Relaxed structures: P41212 TeO2(110) on P2/c YTaO4(010)

1 cell of TeO2(110) on 2 of YTaO4(010), with [1-10] along [101]; the film is strained by +4.2% and +0.5% in the plane and −0.6% along its normal. The learned potential PET-MAD placed the film on the substrate, for up to three pairs of terminations. DFT then relaxed up to 6 Å on each side of the interface, with the rest of the substrate held and the rest of the film rigid, and the same atoms of each slab alone.

The strained slab of P41212 TeO2(110) alone (48 O and 24 Te atoms), relaxed in r2SCAN+rVV10:
72
Lattice="-4.5068 5.2583 0 -5.7097 -5.2583 0 0 0 33.6" pbc="T T F"
O -4.503 -0.922 6.593
Te -3.462 -2.812 6.821
Te -4.69 0.905 6.81
O -6.553 0.83 6.959
O -4.728 -3.524 7.941
O -2.249 -1.921 7.913
O -8.127 -1.772 8.626
O -4.167 1.03 8.636
O -1.486 0.965 9.447
Te -3.145 2.345 9.809
O -4.859 3.544 9.8
Te -5.399 -4.184 9.959
Te -2.217 -1.828 10.036
Te -6.149 -0.463 10.152
O -7.007 1.581 10.251
O -5.289 -2.359 10.466
O -7.547 -0.937 11.33
O -4.815 0.136 11.34
O -5.929 -4.491 11.975
O -6.356 3.54 12.105
O -2.71 0.82 12.995
O -3.813 3.576 13.007
Te -1.009 -0.435 13.201
Te -7.662 -1.572 13.365
Te -4.568 0.71 13.359
Te -3.864 -3.06 13.554
O -4.758 -1.11 13.826
O -7.482 0.248 13.841
O -5.27 -3.572 14.7
O -6.965 2.724 14.699
O -8.139 -1.835 15.404
O -4.092 0.966 15.403
O -1.559 0.947 16.363
O -4.963 3.449 16.351
Te -3.262 2.194 16.558
Te -5.408 -4.202 16.722
Te -2.314 -1.919 16.716
Te -6.117 -0.431 16.911
O -5.229 -2.382 17.197
O -7.011 1.519 17.182
O -7.523 -0.943 18.057
O -4.712 0.095 18.056
O -5.886 -4.465 18.761
O -1.838 -1.663 18.76
O -2.71 0.82 19.708
O -3.813 3.576 19.72
Te -1.009 -0.435 19.914
Te -7.662 -1.572 20.078
Te -4.568 0.71 20.072
Te -3.864 -3.06 20.267
O -4.758 -1.11 20.539
O -7.482 0.248 20.554
O -5.31 -3.625 21.345
O -7.053 2.738 21.512
O -8.104 -1.927 22.111
O -4.062 0.876 22.135
O -4.921 3.408 23.047
O -1.467 0.92 23.234
Te -3.253 2.14 23.304
Te -5.3 -4.147 23.398
Te -2.248 -1.901 23.548
Te -5.952 -0.359 23.679
O -5.095 -2.31 23.773
O -6.946 1.563 24.069
O -7.459 -1.122 24.852
O -4.673 0.122 24.86
O -5.312 -4.41 25.492
O -1.648 -1.286 25.554
O -2.07 1.649 26.361
Te -0.738 -0.083 26.631
Te -7.519 -1.77 26.653
O -3.62 3.838 27.006

The interface (112 O, 16 Ta, 24 Te and 16 Y atoms), relaxed in r2SCAN+rVV10:
168
Lattice="-4.5068 5.2583 0 -5.7097 -5.2583 0 0 0 57.6" pbc="T T F"
O -3.982 -2.853 6.939
O -6.535 0.232 6.94
O -1.427 0.232 6.94
O -3.381 2.405 6.939
Y -5.26 -1.312 7.895
Y -4.659 3.946 7.895
Ta -7.515 1.316 8.053
Ta -2.406 1.316 8.053
O -6.75 -2.706 8.8
O -8.877 0.078 8.797
O -3.769 0.078 8.797
O -6.148 2.552 8.8
O -4.029 -2.571 9.603
O -6.49 -0.059 9.603
O -1.382 -0.059 9.603
O -3.428 2.687 9.603
Ta -7.813 -1.315 10.297
Ta -2.705 -1.315 10.297
Y -5.559 -3.943 10.651
Y -4.958 1.315 10.651
O -6.641 -2.131 11.485
O -8.987 -0.499 11.483
O -3.879 -0.499 11.483
O -6.039 3.128 11.485
O -4.187 -3.151 12.388
O -6.33 0.522 12.388
O -1.222 0.522 12.388
O -3.585 2.107 12.388
Y -5.259 -1.315 13.215
Y -4.657 3.944 13.215
Ta -7.512 1.315 13.602
Ta -2.404 1.315 13.602
O -6.782 -2.669 14.323
O -8.843 0.04 14.323
O -3.735 0.04 14.323
O -6.181 2.59 14.323
O -4.036 -2.589 14.997
O -6.481 -0.04 14.997
O -1.373 -0.04 14.997
O -3.434 2.669 14.997
Ta -7.813 -1.315 15.718
Ta -2.705 -1.315 15.718
Y -5.559 -3.944 16.105
Y -4.958 1.315 16.105
O -6.631 -2.107 16.932
O -8.994 -0.522 16.932
O -3.886 -0.522 16.932
O -6.03 3.151 16.932
O -4.187 -3.151 17.82
O -6.33 0.522 17.82
O -1.222 0.522 17.82
O -3.585 2.107 17.82
Y -5.259 -1.315 18.647
Y -4.657 3.944 18.647
Ta -7.512 1.315 19.033
Ta -2.404 1.315 19.033
O -6.782 -2.669 19.754
O -8.843 0.04 19.754
O -3.735 0.04 19.754
O -6.181 2.59 19.754
O -4.036 -2.589 20.429
O -6.481 -0.04 20.429
O -1.373 -0.04 20.429
O -3.434 2.669 20.429
Ta -7.813 -1.315 21.15
Ta -2.705 -1.315 21.15
Y -5.559 -3.944 21.536
Y -4.958 1.315 21.536
O -6.631 -2.107 22.363
O -8.994 -0.522 22.363
O -3.886 -0.522 22.363
O -6.03 3.151 22.363
O -4.169 -3.136 23.245
O -6.338 0.508 23.268
O -1.237 0.506 23.292
O -3.577 2.14 23.267
Y -5.273 -1.316 24.086
Y -4.658 3.95 24.109
Ta -7.506 1.326 24.459
Ta -2.415 1.335 24.466
O -6.814 -2.655 25.149
O -3.734 0.058 25.145
O -8.843 0.066 25.152
O -6.214 2.622 25.152
O -4.148 -2.531 25.847
O -1.362 -0.056 26.008
O -6.456 -0.021 25.971
O -3.475 2.731 25.95
Ta -2.813 -1.291 26.602
Ta -7.808 -1.275 26.693
Y -5.56 -3.925 26.863
Y -4.93 1.411 26.998
O -6.78 -2.336 27.8
O -3.787 -0.327 27.794
O -8.782 -0.194 27.816
O -6.584 2.734 27.784
O -4.383 2.134 29.095
Te -5.753 2.943 30.043
Te -5.743 -0.506 30.139
O -6.618 1.264 30.459
O -6.848 -1.504 31.23
O -4.214 -0.426 31.172
O -5.045 2.905 31.831
O -9.365 0.244 31.973
O -1.853 0.077 32.602
Te -4.493 4.344 33.083
O -2.922 2.95 33.153
Te -6.781 -2.141 33.284
Te -3.606 0.116 33.252
Te -7.461 1.583 33.441
O -3.882 -1.711 33.666
O -6.528 -0.32 33.735
O -8.813 1.047 34.628
O -6.083 2.17 34.595
O -2.993 0.341 35.236
O -7.042 -2.451 35.353
O -0.532 0.319 36.272
O -3.936 2.821 36.26
Te -2.235 1.566 36.467
Te -8.888 0.429 36.631
Te -5.793 2.712 36.625
Te -5.09 -1.058 36.82
O -4.202 -3.009 37.106
O -5.984 0.891 37.091
O -6.496 -1.571 37.966
O -3.684 -0.532 37.965
O -9.365 0.166 38.67
O -5.317 2.968 38.669
O -1.682 0.192 39.617
O -2.785 2.948 39.629
Te -4.488 4.195 39.824
Te -6.634 -2.2 39.988
Te -3.54 0.082 39.982
Te -7.343 1.571 40.177
O -3.73 -1.738 40.448
O -6.455 -0.38 40.463
O -8.749 1.059 41.322
O -5.938 2.097 41.321
O -7.112 -2.463 42.026
O -3.064 0.339 42.025
O -0.532 0.319 42.985
O -3.936 2.821 42.973
Te -2.235 1.566 43.18
Te -8.888 0.429 43.344
Te -5.793 2.712 43.338
Te -5.09 -1.058 43.533
O -4.202 -3.009 43.819
O -5.984 0.891 43.804
O -6.459 -1.607 44.714
O -3.71 -0.452 44.677
O -9.365 0.11 45.372
O -5.344 2.929 45.38
O -2.789 2.857 46.271
O -1.658 0.14 46.383
Te -4.456 4.123 46.555
Te -6.652 -2.231 46.722
Te -3.506 -0.007 46.762
Te -7.172 1.603 46.889
O -3.759 -1.844 47.038
O -6.483 -0.454 47.27
O -8.681 1.072 48.078
O -5.907 2.15 48.071
O -7.284 -2.623 48.769
O -3.029 0.123 48.845
O -0.342 0.037 49.673
Te -1.914 1.186 49.885
Te -8.732 0.753 49.98
O -4.741 -2.937 50.702

The strained slab of P41212 TeO2(110) alone (48 O and 24 Te atoms), relaxed in r2SCAN+rVV10:
72
Lattice="-4.5068 5.2583 0 -5.7097 -5.2583 0 0 0 34.56" pbc="T T F"
O -4.074 2.32 6.58
Te -5.615 2.883 7.284
Te -5.499 -0.588 7.371
O -6.399 1.121 7.669
O -6.642 -1.583 8.415
O -3.987 -0.463 8.424
O -9.402 0.275 9.224
O -5.309 3.046 9.169
O -1.813 0.242 10.044
O -2.932 2.984 10.249
Te -4.509 4.403 10.373
Te -6.799 -2.145 10.505
Te -3.616 0.139 10.537
Te -7.479 1.599 10.69
O -3.859 -1.687 10.941
O -6.574 -0.318 10.946
O -8.842 1.068 11.879
O -6.108 2.153 11.864
O -3.114 0.36 12.541
O -7.163 -2.436 12.566
O -0.604 0.349 13.531
O -4.008 2.851 13.519
Te -2.307 1.596 13.726
Te -8.96 0.459 13.89
Te -5.866 2.742 13.884
Te -5.162 -1.028 14.079
O -4.274 -2.979 14.365
O -6.056 0.921 14.35
O -6.568 -1.54 15.225
O -3.757 -0.502 15.224
O -9.437 0.196 15.929
O -5.39 2.998 15.928
O -1.755 0.222 16.876
O -2.858 2.978 16.888
Te -4.561 4.225 17.083
Te -6.707 -2.17 17.247
Te -3.612 0.113 17.241
Te -7.415 1.601 17.436
O -3.803 -1.708 17.707
O -6.527 -0.35 17.722
O -8.821 1.089 18.581
O -6.01 2.127 18.58
O -7.184 -2.433 19.285
O -3.137 0.369 19.285
O -0.604 0.349 20.244
O -4.008 2.851 20.232
Te -2.307 1.596 20.439
Te -8.96 0.459 20.603
Te -5.866 2.742 20.597
Te -5.162 -1.028 20.792
O -4.274 -2.979 21.078
O -6.056 0.921 21.064
O -3.783 -0.421 21.936
O -6.531 -1.576 21.974
O -9.437 0.14 22.631
O -5.417 2.959 22.639
O -2.862 2.887 23.53
O -1.73 0.17 23.643
Te -4.528 4.153 23.814
Te -6.724 -2.201 23.981
Te -3.578 0.023 24.021
Te -7.245 1.633 24.148
O -3.831 -1.814 24.297
O -6.555 -0.424 24.529
O -8.753 1.102 25.337
O -5.98 2.18 25.33
O -7.356 -2.593 26.028
O -3.101 0.153 26.104
O -0.414 0.067 26.932
Te -1.986 1.217 27.144
Te -8.805 0.783 27.239
O -4.813 -2.907 27.961
